Relaxed crystal structures

LiAlO2 (P3121), relaxed in r2SCAN:
{"group": "P3_121", "cell": {"a": 4.894, "c": 5.728}, "sites": [["Li", "3b", 0.3486, 0, "5/6"], ["Al", "3a", 0.4113, 0, "1/3"], ["O", "6c", 0.3946, 0.3324, 0.2398]]}

Li2ZnO2 (I41/acd), relaxed in r2SCAN:
{"group": "I4_1/acd", "origin": 2, "cell": {"a": 7.23, "c": 7.094}, "sites": [["Li", "16e", 0.1513, 0, 0.25], ["Zn", "8b", 0, 0.25, 0.125], ["O", "16c", 0, 0, 0]]}
